Relaxed structures from a DFT study of N on O's site in a stack of amorphous HfO2 and amorphous SiO2 between TiN(001) electrodes with 1.7 more O per nm²

They can include metastable forms and reference structures, such as a clean host or a free molecule. Learned potentials proposed many of the starting structures, and made any amorphous part.

A periodic cell (Hf35N66O121Si24Ti65), relaxed in r2SCAN:
311
Lattice="10.79 0 0 0 10.79 0 -0.2897 2.055 31.5144" pbc="T T T"
N 6.406 0.306 0.043
N 3.954 1.96 0.045
N 5.558 4.433 0.02
N 0.586 7.737 0.012
N 8.878 9.42 0.035
N 2.269 10.236 0.029
N 8.078 2.752 0.101
Ti 3.506 4.03 0.14
N 9.722 5.29 0.073
Ti 1.024 5.711 0.138
Ti 5.137 6.507 0.144
N 7.21 6.894 0.072
Ti 2.669 8.157 0.142
N 4.706 8.564 0.063
Ti 4.33 10.641 0.075
Ti 5.984 2.348 0.16
Ti 6.44 0.28 2.143
N 8.497 0.703 2.097
Ti 10.566 1.118 2.067
N 1.833 1.534 2.07
Ti 3.883 1.931 2.126
N 6.001 2.357 2.122
Ti 8.133 2.768 2.119
N 10.15 3.194 2.085
Ti 1.394 3.558 2.127
N 3.498 4.02 2.119
N 7.653 4.842 2.104
Ti 9.689 5.267 2.119
N 0.999 5.682 2.11
Ti 3.077 6.094 2.125
N 5.165 6.515 2.124
Ti 7.269 6.937 2.125
N 9.306 7.347 2.095
Ti 0.536 7.78 2.136
N 2.655 8.179 2.112
N 6.831 9.002 2.091
Ti 8.896 9.426 2.111
N 0.171 9.843 2.067
Ti 2.226 10.29 2.119
N 4.335 10.663 2.108
Ti 5.617 4.444 2.159
Ti 4.771 8.601 2.15
N 6.418 0.284 4.237
N 10.56 1.125 4.227
N 3.909 1.952 4.241
Ti 6.001 2.356 4.22
N 8.074 2.776 4.241
N 1.418 3.61 4.23
Ti 3.49 4.031 4.22
N 5.581 4.44 4.24
N 9.722 5.27 4.232
Ti 1.014 5.698 4.206
Ti 5.151 6.518 4.223
N 7.243 6.927 4.248
N 0.593 7.769 4.228
Ti 2.667 8.173 4.229
N 4.756 8.591 4.242
Ti 6.839 9.01 4.23
N 8.902 9.42 4.225
Ti 0.176 9.84 4.224
N 2.252 10.259 4.228
Ti 4.335 10.672 4.222
Ti 8.491 0.711 4.292
Ti 1.838 1.538 4.272
Ti 10.136 3.191 4.28
Ti 7.661 4.846 4.273
N 3.082 6.106 4.256
Ti 9.312 7.341 4.279
N 5.993 2.362 6.333
Ti 1.398 3.628 6.339
N 3.488 4.04 6.329
Ti 5.573 4.458 6.32
Ti 9.727 5.279 6.335
N 5.166 6.522 6.34
Ti 0.599 7.778 6.326
Ti 4.771 8.584 6.331
Ti 8.911 9.409 6.336
Ti 2.254 10.259 6.332
Ti 6.426 11.052 6.329
N 8.49 0.701 6.366
Ti 10.567 1.105 6.372
N 1.833 1.547 6.357
Ti 3.906 1.977 6.386
Ti 8.061 2.785 6.371
N 10.132 3.194 6.391
N 7.651 4.852 6.374
N 1.007 5.703 6.361
Ti 3.099 6.107 6.408
Ti 7.23 6.929 6.389
N 9.318 7.343 6.388
N 2.681 8.187 6.355
N 6.839 9.003 6.398
N 0.19 9.839 6.377
N 4.339 10.669 6.353
Ti 8.469 0.654 8.423
Ti 1.792 1.559 8.405
Ti 5.99 2.364 8.411
Ti 10.143 3.258 8.448
N 1.388 3.658 8.442
Ti 3.462 4.086 8.388
N 5.551 4.45 8.364
N 9.733 5.263 8.422
Ti 5.17 6.538 8.422
N 0.607 7.775 8.441
N 4.783 8.617 8.42
N 8.938 9.408 8.418
N 2.292 10.276 8.426
Ti 4.368 10.605 8.365
N 6.399 11.063 8.443
N 3.894 1.959 8.481
Ti 7.639 4.8 8.462
Ti 0.967 5.735 8.464
Ti 9.37 7.341 8.476
Ti 2.682 8.228 8.461
Ti 0.221 9.777 8.497
N 10.569 1.105 8.562
N 8.06 2.764 8.587
N 3.093 6.134 8.593
N 7.249 6.921 8.554
Ti 6.846 9.066 8.564
O 5.903 2.468 10.392
O 8.521 11.456 10.443
O 7.596 4.776 10.49
O 5.199 6.501 10.524
O 2.821 8.165 10.502
O 0.516 9.908 10.492
O 1.709 1.93 10.573
Hf 3.883 2.099 10.607
O 3.161 4.077 10.578
O 1.043 5.841 10.619
O 9.257 7.112 10.559
O 7.138 8.916 10.594
O 10.122 3.063 10.655
Hf 3.266 6.206 10.8
Hf 7.197 6.796 10.753
Hf 10.611 0.99 10.998
Hf 7.815 2.752 10.97
O 3.927 10.881 11.145
Hf 1.083 3.92 11.409
Hf 2.248 9.754 11.659
Hf 7.871 10.191 12.023
Hf 10.493 7.02 12.062
O 6.808 1.192 12.46
O 1.043 11.193 12.549
O 9.351 1.21 12.62
O 4.239 2.303 12.562
O 9.411 8.914 12.649
O 10.547 5.013 12.67
O 2.599 5.458 12.723
O 1.385 8.076 12.667
O 7.965 3.555 12.851
O 7.176 6.727 12.867
O 5.124 4.647 13.04
O 6.089 9.585 12.958
Hf 4.877 11.289 13.247
O 1.592 2.983 13.296
O 4.229 7.591 13.44
O 3.095 10.329 13.657
Hf 3.51 3.79 13.77
Hf 6.828 4.894 13.836
Hf 8.054 1.807 14.075
Hf 2.474 7.099 14.053
Hf 6.028 7.949 14.138
O 10.096 6.977 14.166
Hf 1.728 1.047 14.318
O 8.208 10.442 14.378
Hf 10.377 4.93 14.679
Hf 9.688 9.006 14.676
O 3.617 1.856 14.786
O 9.626 3.027 15.03
O 5.948 11.579 14.957
O 6.669 3.22 15.137
O 1.492 5.605 15.137
O 0.08 10.718 15.069
O 5.908 6.194 15.194
O 8.383 5.22 15.533
O 1.814 8.474 15.464
O 7.886 8.255 15.557
O 4.09 4.112 15.722
O 5.288 9.102 15.742
O 8.165 1.475 16.18
O 1.265 2.009 16.212
Hf 7.069 10.297 16.231
Hf 5.001 2.176 16.262
O 3.395 6.907 16.34
Hf 10.196 1.131 16.621
O 10.274 8.081 16.644
Hf 3.466 9.164 16.56
Hf 8.11 3.507 16.765
O 10.489 5.517 16.844
Hf 4.924 5.615 16.814
Hf 1.258 6.882 16.845
O 3.218 11.062 16.787
Hf 8.583 6.795 17.041
O 8.981 10.276 17.26
O 6.121 3.856 17.485
O 6.048 11.585 17.511
O 9.845 2.847 17.687
O 6.588 6.712 17.65
Hf 2.163 1.611 18.024
O 4.044 2.529 18.127
O 6.792 9.294 18.111
O 1.524 8.548 18.197
O 0.502 11.111 18.153
O 8.52 4.927 18.31
Hf 10.221 9.2 18.466
Hf -0.052 4.371 18.614
O 1.513 5.824 18.604
O 4.049 8.982 18.559
O 4.334 6.226 18.675
O 1.446 3.195 19.024
N 9.085 7.473 18.997
O 7.533 2.079 19.11
Hf 5.688 7.849 19.053
Hf 5.818 3.01 19.299
Hf 7.06 10.921 19.283
Hf 2.443 9.149 19.877
O 2.721 11.298 19.865
O 8.973 10.32 20.012
Hf 2.873 5.667 20.073
Hf 8.361 5.942 20.145
O 5.346 11.94 20.128
O 0.433 9.285 20.454
O 6.963 4.22 20.597
O 4.503 4.447 20.572
O 10.087 4.738 20.574
O 6.23 6.589 20.598
O 6.296 9.327 20.597
O 3.046 7.51 20.721
Si 3.935 11.658 20.878
Si 5.808 5.151 21.272
Si 9.974 9.999 21.261
O 1.662 5.095 21.554
O 4.111 10.185 21.595
O 3.755 2.082 21.927
Si 0.237 4.506 21.964
Si 5.674 9.757 22.02
O 10.547 11.291 22
O 8.332 6.244 22.08
O 0.344 2.94 22.325
O 9.268 9.031 22.345
O 6.485 11.079 22.514
O 5.668 5.13 22.864
Si 0.424 1.521 23.049
O 5.618 8.684 23.21
O 10.316 5.163 23.259
O 1.963 11.869 23.339
Si 3.358 1.858 23.517
O 6.53 2.751 23.495
Si 8.874 5.869 23.533
O 0.632 8.422 23.653
Si 9.805 8.602 23.828
Si 6.202 11.997 23.844
O 3.177 9.156 24.024
Si 6.369 4.27 24.067
O 4.6 11.81 24.144
O 7.824 4.919 24.338
O 9.106 7.251 24.342
O 3.181 3.167 24.441
Si 4.609 8.527 24.468
O 10.495 12.182 24.487
Si 1.758 8.853 24.741
O 4.335 6.971 24.805
O 9.548 9.773 24.901
O 7.089 11.458 25.039
O 5.393 4.228 25.36
O 1.255 10.19 25.477
Si -0.213 10.887 25.486
Si 3.844 3.89 25.758
O 1.974 7.641 25.796
O 5.136 9.173 25.858
O 2.968 5.209 26.078
Si 3.306 6.761 26.066
Si 7.168 11.579 26.663
O 7.881 2.208 26.949
O 10.266 11.32 26.975
O 3.767 3.092 27.144
O 7.878 10.209 27.147
O 5.636 11.722 27.183
O 4.031 7.348 27.402
Si 4.934 8.71 27.43
O 8.231 4.814 27.585
O 8.695 7.504 27.606
O 1.709 12.428 27.643
O 10.194 3.006 27.807
Si 8.594 3.266 27.964
Si 0.13 12.364 28.035
O 6.339 8.465 28.144
Si 7.926 8.884 28.105
O 4.183 9.88 28.287
Si 2.841 2.537 28.367
Si 8.557 6.127 28.521
Si 5.014 11.268 28.608
O 3.941 12.383 29.206
O 2.114 3.523 29.394
O 9.824 5.652 29.434
O 8.11 2.917 29.461
O 8.688 9.298 29.464
O -0.075 11.822 29.514
O 7.365 6.51 29.555
O 6.253 11.06 29.58
Ti 8.169 2.787 31.282
Ti 1.636 3.594 31.264
Ti 9.916 5.288 31.26
Ti 8.973 9.37 31.272
Ti 7.315 6.862 31.364
Ti 6.53 11.079 31.438
Ti -0.111 11.86 31.356
N 10.293 3.21 31.506
N 1.157 5.661 31.496
N 2.792 8.153 31.491

A periodic cell (Hf35N66O121Si24Ti65), relaxed in HSE06:
311
Lattice="10.79 0 0 0 10.79 0 -0.2897 2.055 31.5144" pbc="T T T"
N 10.6 1.172 0.032
N 1.444 3.592 0.029
N 0.579 7.742 0.05
N 6.399 0.302 0.069
N 3.938 1.963 0.083
N 8.053 2.763 0.15
N 5.55 4.441 0.054
N 9.715 5.308 0.122
N 7.208 6.878 0.136
N 4.689 8.56 0.107
N 8.867 9.419 0.071
N 2.263 10.25 0.071
Ti 4.321 10.64 0.139
Ti 5.98 2.323 0.207
Ti 3.494 4.039 0.188
Ti 1.05 5.74 0.188
Ti 5.079 6.518 0.19
Ti 2.657 8.142 0.182
N 8.488 0.71 2.117
Ti 10.583 1.103 2.104
N 1.827 1.536 2.097
Ti 3.836 1.933 2.145
N 5.992 2.36 2.145
Ti 8.169 2.768 2.138
N 10.142 3.2 2.091
N 3.492 4.02 2.144
N 7.648 4.833 2.12
Ti 9.652 5.285 2.148
N 0.987 5.684 2.135
Ti 3.072 6.083 2.117
N 5.157 6.514 2.148
Ti 7.262 6.937 2.136
N 9.304 7.356 2.113
N 2.643 8.182 2.128
N 6.821 9.009 2.095
N 0.158 9.844 2.07
Ti 2.238 10.325 2.148
N 4.338 10.662 2.133
Ti 6.413 0.296 2.173
Ti 1.377 3.529 2.175
Ti 5.635 4.449 2.2
Ti 0.518 7.806 2.184
Ti 4.792 8.594 2.195
Ti 8.858 9.413 2.151
N 10.556 1.13 4.231
N 3.897 1.955 4.245
Ti 5.997 2.326 4.225
N 8.067 2.784 4.231
N 1.416 3.613 4.231
Ti 3.486 4.045 4.212
N 5.561 4.443 4.25
N 9.717 5.268 4.229
Ti 1.049 5.734 4.2
Ti 5.095 6.529 4.212
N 7.235 6.926 4.247
N 0.579 7.772 4.225
N 4.74 8.595 4.247
Ti 6.845 9.034 4.236
N 8.905 9.424 4.229
Ti 0.153 9.816 4.193
N 2.241 10.258 4.238
Ti 4.353 10.684 4.199
N 6.41 11.063 4.245
Ti 8.447 0.744 4.333
Ti 1.844 1.531 4.319
Ti 10.128 3.221 4.291
Ti 7.625 4.814 4.292
N 3.083 6.109 4.27
Ti 9.341 7.311 4.321
Ti 2.631 8.153 4.265
N 5.988 2.362 6.326
Ti 1.375 3.586 6.301
N 3.484 4.041 6.312
Ti 5.589 4.489 6.287
Ti 9.696 5.293 6.299
N 5.155 6.525 6.32
Ti 0.6 7.805 6.279
N 2.679 8.19 6.349
Ti 4.784 8.57 6.292
Ti 8.884 9.389 6.314
Ti 2.232 10.312 6.306
Ti 6.435 11.052 6.307
N 8.487 0.698 6.355
Ti 10.576 1.094 6.356
N 1.826 1.557 6.355
Ti 3.878 2.003 6.396
Ti 8.063 2.792 6.368
N 10.118 3.199 6.397
N 7.646 4.854 6.376
N 1 5.709 6.356
Ti 3.134 6.08 6.442
Ti 7.19 6.923 6.387
N 9.307 7.343 6.392
N 6.835 9.009 6.405
N 0.177 9.835 6.385
N 4.334 10.672 6.351
N 5.541 4.459 8.337
Ti 4.401 10.607 8.329
Ti 8.432 0.69 8.379
Ti 1.803 1.538 8.364
Ti 5.973 2.328 8.386
Ti 10.149 3.312 8.417
N 1.38 3.663 8.412
Ti 3.465 4.092 8.363
Ti 7.601 4.763 8.432
N 9.726 5.258 8.401
Ti 0.987 5.748 8.428
Ti 5.133 6.55 8.398
Ti 9.402 7.311 8.43
N 0.602 7.786 8.417
Ti 2.639 8.243 8.412
N 4.782 8.624 8.379
N 8.943 9.41 8.393
N 2.294 10.282 8.389
N 6.388 11.063 8.432
N 10.575 1.099 8.531
N 3.885 1.952 8.463
N 7.24 6.92 8.523
Ti 6.856 9.096 8.55
Ti 0.161 9.755 8.497
N 8.063 2.771 8.574
N 3.082 6.147 8.573
O 5.897 2.464 10.355
O 7.581 4.777 10.448
O 0.502 9.917 10.438
O 8.514 11.465 10.405
O 1.703 1.941 10.542
O 3.153 4.088 10.55
O 5.188 6.519 10.497
O 9.251 7.111 10.521
O 2.808 8.182 10.454
O 7.135 8.925 10.544
Hf 3.872 2.112 10.581
O 10.126 3.074 10.614
O 1.035 5.844 10.585
Hf 3.252 6.219 10.747
Hf 7.187 6.797 10.702
Hf 10.602 1.007 10.945
Hf 7.805 2.755 10.933
O 3.921 10.893 11.115
Hf 1.087 3.928 11.382
Hf 2.246 9.772 11.615
Hf 10.484 7.026 12.027
Hf 7.869 10.201 11.993
O 6.803 1.191 12.438
O 4.235 2.304 12.537
O 1.03 11.195 12.503
O 9.338 1.209 12.574
O 10.557 5.026 12.647
O 1.382 8.082 12.62
O 9.395 8.911 12.624
O 2.611 5.468 12.695
O 7.954 3.553 12.816
O 7.167 6.727 12.834
O 6.092 9.586 12.928
O 5.131 4.639 13.029
Hf 4.881 11.295 13.224
O 1.601 2.986 13.265
O 4.223 7.616 13.463
O 3.085 10.348 13.606
Hf 3.517 3.792 13.749
Hf 6.833 4.899 13.812
Hf 8.063 1.813 14.044
Hf 2.459 7.114 14.014
O 10.114 6.991 14.136
Hf 6.038 7.953 14.118
Hf 1.725 1.051 14.274
O 8.206 10.446 14.354
Hf 9.682 9.009 14.649
Hf 10.385 4.95 14.659
O 3.618 1.856 14.764
O 5.951 11.586 14.939
O 9.627 3.05 14.997
O 0.075 10.719 15.035
O 6.693 3.224 15.115
O 1.5 5.625 15.115
O 5.92 6.197 15.176
O 8.398 5.236 15.507
O 7.896 8.263 15.54
O 1.843 8.468 15.458
O 4.113 4.11 15.701
O 5.309 9.111 15.724
O 8.189 1.478 16.146
O 1.277 1.976 16.191
Hf 5.014 2.182 16.243
Hf 7.078 10.311 16.22
O 3.407 6.905 16.363
Hf 10.211 1.119 16.608
O 10.279 8.081 16.632
Hf 3.496 9.147 16.551
Hf 8.133 3.515 16.724
O 10.505 5.515 16.825
Hf 4.939 5.614 16.8
Hf 1.273 6.882 16.836
O 3.243 11.042 16.787
Hf 8.593 6.798 17.03
O 8.984 10.28 17.257
O 6.142 3.844 17.466
O 6.079 11.608 17.501
O 6.593 6.716 17.637
O 9.852 2.844 17.654
Hf 2.183 1.587 18.005
O 4.056 2.524 18.104
O 6.783 9.304 18.108
O 0.514 11.095 18.134
O 1.515 8.531 18.201
O 8.538 4.928 18.285
Hf 10.221 9.195 18.463
Hf -0.037 4.358 18.592
O 1.528 5.803 18.588
O 4.052 8.957 18.554
O 4.36 6.206 18.675
O 1.449 3.171 18.987
N 9.083 7.469 18.983
O 7.539 2.064 19.141
Hf 5.702 7.841 19.05
Hf 5.83 2.999 19.282
Hf 7.068 10.916 19.288
Hf 2.446 9.136 19.865
O 2.739 11.284 19.861
O 8.982 10.312 20.02
Hf 2.886 5.656 20.061
Hf 8.374 5.929 20.133
O 5.348 11.938 20.13
O 0.438 9.288 20.447
O 6.974 4.222 20.573
O 4.518 4.44 20.57
O 10.098 4.724 20.557
O 6.244 6.582 20.594
O 6.298 9.33 20.608
O 3.04 7.498 20.706
Si 3.943 11.65 20.883
Si 5.824 5.143 21.262
Si 9.99 10.003 21.264
O 1.666 5.074 21.532
O 4.121 10.185 21.608
O 3.756 2.069 21.933
Si 0.242 4.497 21.953
Si 5.679 9.759 22.033
O 10.569 11.297 21.992
O 8.342 6.232 22.067
O 0.343 2.939 22.341
O 9.302 9.043 22.361
O 6.494 11.069 22.547
O 5.687 5.108 22.853
Si 0.429 1.518 23.058
O 10.323 5.165 23.241
O 5.614 8.684 23.222
O 1.967 11.88 23.359
Si 3.367 1.859 23.524
O 6.553 2.741 23.517
Si 8.882 5.867 23.52
O 0.647 8.414 23.684
Si 9.823 8.6 23.842
Si 6.214 11.994 23.872
Si 6.382 4.264 24.068
O 3.182 9.154 24.053
O 4.611 11.82 24.156
O 7.833 4.922 24.332
O 9.114 7.246 24.331
O 3.194 3.166 24.451
Si 4.613 8.524 24.483
O 10.498 12.158 24.491
O 4.338 6.969 24.815
Si 1.767 8.847 24.771
O 9.564 9.758 24.928
O 7.091 11.471 25.081
O 5.4 4.226 25.358
O 1.263 10.181 25.505
Si -0.202 10.879 25.507
Si 3.855 3.886 25.767
O 1.988 7.636 25.824
O 5.144 9.16 25.873
O 2.984 5.205 26.088
Si 3.319 6.756 26.08
Si 7.176 11.575 26.706
O 7.877 2.203 27.017
O 10.279 11.324 26.993
O 3.763 3.089 27.154
O 7.893 10.209 27.192
O 5.647 11.703 27.226
O 4.049 7.336 27.413
Si 4.947 8.699 27.443
O 8.245 4.813 27.649
O 8.713 7.499 27.668
O 1.704 12.43 27.679
O 10.19 2.993 27.858
Si 8.597 3.263 28.022
Si 7.933 8.879 28.145
Si 0.129 12.352 28.077
O 6.351 8.455 28.153
O 4.194 9.861 28.304
Si 2.85 2.529 28.383
Si 8.567 6.127 28.582
Si 5.011 11.249 28.642
O 3.938 12.37 29.217
O 2.131 3.514 29.422
O 8.116 2.929 29.521
O 9.823 5.658 29.507
O 8.674 9.292 29.517
O 7.367 6.512 29.607
O 6.23 11.044 29.634
O -0.07 11.815 29.558
Ti 8.15 2.789 31.331
Ti 1.64 3.589 31.255
Ti 9.937 5.292 31.32
Ti 8.985 9.357 31.305
Ti 7.276 6.848 31.399
Ti -0.12 11.852 31.405
N 2.788 8.159 31.477
Ti 6.536 11.127 31.473

A periodic cell (Hf35N65O122Si24Ti65), relaxed in HSE06:
311
Lattice="10.79 0 0 0 10.79 0 -0.2897 2.055 31.5144" pbc="T T T"
N 10.582 1.183 0.027
N 1.432 3.609 0.025
N 5.539 4.46 0.046
N 0.567 7.76 0.046
N 6.386 0.317 0.06
N 3.924 1.983 0.067
N 8.047 2.782 0.137
N 9.704 5.321 0.112
N 7.196 6.896 0.126
N 4.676 8.576 0.093
N 8.857 9.441 0.063
N 2.249 10.27 0.068
Ti 4.314 10.655 0.134
Ti 5.964 2.341 0.2
Ti 3.479 4.058 0.18
Ti 1.035 5.753 0.181
Ti 5.068 6.538 0.184
Ti 2.642 8.158 0.175
N 8.473 0.729 2.111
Ti 10.566 1.127 2.103
N 1.815 1.554 2.091
Ti 3.835 1.949 2.136
N 5.979 2.378 2.141
Ti 8.143 2.783 2.126
N 10.129 3.217 2.084
N 3.479 4.037 2.135
N 7.635 4.85 2.112
Ti 9.634 5.294 2.149
N 0.975 5.702 2.126
Ti 3.065 6.106 2.112
N 5.145 6.532 2.138
Ti 7.243 6.953 2.121
N 9.29 7.373 2.103
N 2.628 8.202 2.122
N 6.809 9.028 2.091
Ti 8.849 9.433 2.148
N 0.145 9.861 2.065
Ti 2.22 10.338 2.141
N 4.324 10.682 2.126
Ti 6.402 0.32 2.162
Ti 1.365 3.548 2.166
Ti 5.628 4.466 2.192
Ti 0.508 7.823 2.177
Ti 4.777 8.618 2.185
N 6.398 0.294 4.239
N 10.543 1.148 4.227
N 3.882 1.976 4.243
Ti 5.978 2.347 4.211
N 8.054 2.804 4.234
N 1.402 3.629 4.223
Ti 3.467 4.061 4.205
N 5.546 4.464 4.242
N 9.704 5.288 4.219
Ti 1.031 5.75 4.198
Ti 5.087 6.548 4.189
N 7.22 6.945 4.237
N 0.564 7.793 4.215
N 4.726 8.613 4.239
Ti 6.833 9.05 4.239
N 8.89 9.443 4.221
Ti 0.136 9.836 4.197
N 2.228 10.279 4.23
Ti 4.343 10.706 4.191
Ti 8.432 0.758 4.326
Ti 1.838 1.552 4.31
Ti 10.117 3.241 4.283
Ti 7.615 4.842 4.287
N 3.07 6.128 4.265
Ti 9.323 7.329 4.306
Ti 2.618 8.175 4.255
Ti 10.547 1.116 6.346
N 1.813 1.578 6.349
N 5.974 2.384 6.319
Ti 1.36 3.61 6.298
N 3.47 4.061 6.302
Ti 5.575 4.507 6.279
Ti 9.677 5.3 6.28
N 0.987 5.726 6.346
N 5.141 6.546 6.307
Ti 0.594 7.826 6.272
N 2.666 8.212 6.337
Ti 4.76 8.59 6.282
Ti 8.879 9.422 6.302
Ti 2.216 10.329 6.3
N 4.322 10.694 6.341
Ti 6.428 11.071 6.31
N 8.469 0.721 6.352
Ti 3.879 2.026 6.398
Ti 8.041 2.812 6.39
N 10.102 3.218 6.389
N 7.631 4.873 6.361
Ti 3.13 6.102 6.431
Ti 7.164 6.94 6.399
N 9.292 7.361 6.378
N 6.821 9.03 6.387
N 0.164 9.857 6.378
N 5.525 4.482 8.335
Ti 4.396 10.637 8.316
Ti 8.414 0.7 8.38
Ti 1.794 1.552 8.357
Ti 5.947 2.346 8.38
Ti 10.142 3.328 8.401
N 1.365 3.682 8.416
Ti 3.451 4.094 8.351
Ti 7.592 4.808 8.409
N 9.709 5.28 8.39
Ti 0.949 5.768 8.4
Ti 5.128 6.567 8.392
Ti 9.389 7.34 8.412
N 0.592 7.809 8.413
Ti 2.631 8.279 8.389
N 4.763 8.642 8.37
N 8.929 9.431 8.388
N 2.28 10.303 8.401
N 6.375 11.09 8.437
N 10.56 1.124 8.539
N 3.866 1.968 8.464
N 3.061 6.166 8.538
N 7.23 6.944 8.517
Ti 6.832 9.105 8.493
Ti 0.141 9.773 8.47
N 8.046 2.794 8.585
O 8.506 0.699 10.425
O 5.871 2.497 10.387
O 0.483 9.942 10.447
O 3.142 4.099 10.54
O 7.572 4.812 10.464
O 5.171 6.541 10.517
O 9.242 7.136 10.516
O 2.803 8.201 10.453
O 1.691 1.966 10.556
Hf 3.865 2.135 10.58
O 10.116 3.086 10.639
O 1.007 5.857 10.582
O 7.126 8.951 10.555
Hf 3.233 6.223 10.667
Hf 7.165 6.837 10.663
Hf 10.584 1.022 10.944
Hf 7.786 2.819 10.858
O 3.935 10.913 11.153
Hf 1.084 3.935 11.357
Hf 2.233 9.801 11.565
Hf 10.478 7.02 11.995
Hf 7.859 10.192 11.978
O 6.784 1.163 12.465
O 1.063 11.246 12.5
O 9.356 1.113 12.628
O 4.132 2.306 12.577
O 10.526 5.03 12.63
O 1.357 8.132 12.579
O 2.61 5.488 12.667
O 9.373 8.868 12.654
O 7.968 3.515 12.814
O 7.166 6.72 12.84
O 6.076 9.567 12.95
O 5.129 4.622 13.08
Hf 4.871 11.292 13.213
O 1.537 3.06 13.345
O 4.209 7.618 13.631
O 3.09 10.344 13.646
Hf 3.486 3.825 13.794
Hf 6.86 4.887 13.78
Hf 2.396 7.122 13.943
Hf 8.062 1.775 14.018
Hf 6.068 7.939 14.127
O 10.265 6.977 14.182
Hf 1.745 1.05 14.271
O 8.203 10.401 14.401
Hf 10.506 4.877 14.622
Hf 9.717 8.989 14.64
O 3.614 1.885 14.832
O 9.665 3.015 15.03
O 0.119 10.685 15.033
O 5.947 11.569 14.963
O 6.733 3.228 15.124
O 1.617 5.569 15.112
O 6.013 6.178 15.226
O 8.483 5.23 15.482
O 7.952 8.192 15.542
O 1.862 8.396 15.486
O 4.164 4.12 15.743
O 5.386 9.076 15.78
O 8.199 1.465 16.152
O 1.285 1.96 16.217
Hf 5.075 2.2 16.231
Hf 7.1 10.297 16.245
O 3.461 6.885 16.509
Hf 3.54 9.086 16.526
Hf 10.221 1.1 16.578
Hf 8.197 3.501 16.69
O 10.302 8.008 16.71
O 10.589 5.436 16.813
Hf 5.004 5.598 16.823
Hf 1.339 6.823 16.84
O 3.224 10.961 16.814
Hf 8.625 6.745 16.935
O 9.04 10.231 17.202
O 6.215 3.813 17.493
O 6.123 11.594 17.546
O 9.855 2.78 17.694
O 6.703 6.689 17.725
Hf 2.23 1.541 17.989
O 4.089 2.491 18.093
O 6.854 9.265 18.149
O 0.52 11.037 18.125
O 1.537 8.493 18.218
O 8.622 4.925 18.27
Hf 10.296 9.234 18.436
Hf 0.016 4.293 18.586
O 1.561 5.77 18.621
O 4.079 8.932 18.563
O 4.444 6.149 18.731
O 1.493 3.117 19.003
O 9.128 7.416 18.982
Hf 5.712 7.826 19.078
O 7.555 2.014 19.268
Hf 5.849 2.959 19.291
Hf 7.054 10.888 19.338
Hf 2.479 9.094 19.871
O 2.727 11.245 19.866
O 9.005 10.23 19.997
Hf 2.93 5.612 20.075
Hf 8.379 5.87 20.117
O 5.322 11.908 20.14
O 0.449 9.22 20.441
O 7.026 4.24 20.548
O 10.125 4.722 20.54
O 4.571 4.386 20.59
O 6.288 6.582 20.625
O 6.286 9.301 20.635
O 3.083 7.456 20.713
Si 3.92 11.625 20.895
Si 5.861 5.132 21.268
Si 10.01 9.953 21.257
O 1.698 5.018 21.534
O 4.104 10.158 21.618
O 3.729 2.048 21.935
Si 0.262 4.467 21.946
O 8.397 6.185 22.037
O -0.19 11.25 21.965
Si 5.661 9.74 22.056
O 0.304 2.902 22.312
O 9.304 9.008 22.355
O 6.481 11.052 22.549
O 5.723 5.104 22.854
Si 0.414 12.279 23.047
O 10.359 5.146 23.236
O 5.606 8.669 23.242
O 1.952 11.883 23.381
Si 3.356 1.853 23.534
O 6.54 2.725 23.505
Si 8.91 5.831 23.512
O 0.642 8.391 23.686
Si 9.819 8.575 23.845
Si 6.203 11.979 23.877
Si 6.394 4.243 24.073
O 3.171 9.141 24.058
O 4.599 11.805 24.152
O 7.861 4.88 24.311
O 9.109 7.215 24.314
O 3.204 3.17 24.446
Si 4.601 8.516 24.503
O 10.455 12.123 24.46
O 4.332 6.961 24.83
Si 1.757 8.834 24.779
O 9.546 9.729 24.927
O 7.082 11.465 25.084
O 5.409 4.22 25.355
O 1.241 10.171 25.497
Si -0.227 10.863 25.504
Si 3.861 3.883 25.771
O 1.979 7.627 25.833
O 5.125 9.162 25.885
O 2.986 5.199 26.094
Si 3.314 6.751 26.098
Si 7.163 11.579 26.714
O 7.857 2.213 27.007
O 10.266 11.331 26.98
O 3.763 3.081 27.149
O 7.885 10.214 27.191
O 5.629 11.7 27.219
O 4.04 7.337 27.427
Si 4.936 8.704 27.46
O 8.234 4.824 27.635
O 8.703 7.509 27.657
O 1.691 12.441 27.661
O 10.174 2.999 27.835
Si 8.582 3.274 28.015
Si 0.117 12.363 28.068
O 6.344 8.465 28.157
Si 7.928 8.886 28.151
O 4.179 9.865 28.313
Si 2.835 2.534 28.381
Si 8.558 6.135 28.577
Si 4.999 11.257 28.645
O 3.922 12.374 29.212
O 2.117 3.524 29.409
O 8.102 2.941 29.511
O 9.814 5.666 29.498
O 8.672 9.303 29.514
O -0.081 11.828 29.547
O 7.355 6.525 29.593
O 6.227 11.059 29.623
Ti 8.14 2.806 31.326
Ti 1.636 3.605 31.259
Ti 9.919 5.306 31.321
Ti 8.979 9.368 31.312
Ti 7.268 6.862 31.39
Ti -0.143 11.876 31.4
N 2.773 8.174 31.47
Ti 6.529 11.148 31.47
